Computed properties of Nb2GaSb3 (P-4m2)

Nb2GaSb3 was modelled from Zr2GaSb3 (P-4m2; itself a constructed crystal) by replacing Zr by Nb.

How was it computed?
We optimised the atoms and lattice with plane-wave r2SCAN in our DFT code, keeping the symmetry. For comparison we relaxed it with the hybrid HSE06 (our DFT code), PBEsol (our DFT code) and the machine-learned potential PET-OMAD-S.

Computing times, on virtual CPUs of a shared Intel Xeon server
Method | k-points | One run
r2SCAN (our DFT code) | 9×9×4 | 2.5 min on 1 CPU
r2SCAN (VASP) | 9×9×4 | not given
PBEsol (our DFT code) | 9×9×4 | 1.9 min on 1 CPU
SCAN (VASP) | 9×9×4 | not given
OFR2 (VASP) | 9×9×4 | not given
HSE06 (our DFT code) | 7×7×3 | 3.6 min on 2 CPUs
HISS (our DFT code) | 7×7×3 | 4.6 min on 2 CPUs
PET-OMAD-S | n/a | under 1 s on 1 CPU
PBEsol+DMFT (w2dynamics) | 10×10×6 | not given
One run is the wall time to compute the 6-atom cell from scratch, at fixed geometry with those k-points, plus any analysis of its bands, orbitals and charges, which differs between methods. DMFT's k-points and times are for primitive cells, which can have fewer atoms, and one run covers its bands and all the iterations of its loop.

HSE06 tends to make a metal's bands too wide and its moments too large, so a GGA is often nearer to measurement. The density of states is a broadened average over interpolated bands, and can be 20% or more from the value at the Fermi level itself.

Where are the atoms?
The crystal is tetragonal (P-4m2). Its primitive cell in extended XYZ format, in Å:
6
Lattice="3.8307 0 0 0 0 -3.8307 0 8.361 0" pbc="T T T"
Ga 0 0 0
Nb 0 2.129 -1.915
Nb 1.915 6.232 0
Sb 1.915 0 -1.915
Sb 0 5.113 -1.915
Sb 1.915 3.248 0

What does the calculation predict?
Property | r2SCAN | HSE06 | PBEsol | PET-OMAD-S
Formation energy (eV/atom) | −0.318 | −0.389 | −0.324 | −0.326
Volume per atom (Å³) | 20.45 | 20.09 | 19.93 | 19.97
Bulk modulus (GPa) | n/a | 130 | 127 | 118
Density of states at E_F (states/eV per atom) | 0.26 | 0.21 | 0.29 | n/a
Shear modulus (GPa) | n/a | 91 | 85 | 71
Debye temperature from elasticity (K) | n/a | 395 | 382 | 350
Highest phonon at Γ (cm⁻¹) | 243 | 255 | 244 | 237

It has no band gap in r2SCAN, and the states at the Fermi level are mainly Nb d. It has none in HSE06 or HISS either. Dynamical mean-field theory (PBEsol+DMFT in w2dynamics; U = 3 eV and J = 0.48 eV on Nb d; a static U of 2 eV on Sb p) describes the paramagnet at 600 K. Such results depend on U and J, and some true Mott insulators stay metals. The paramagnet is a Fermi liquid. It has a mass enhancement of 1.1 and no large unscreened d moment.

What is known of its stability?
At 0 K, r2SCAN finds no imaginary vibration at the zone centre.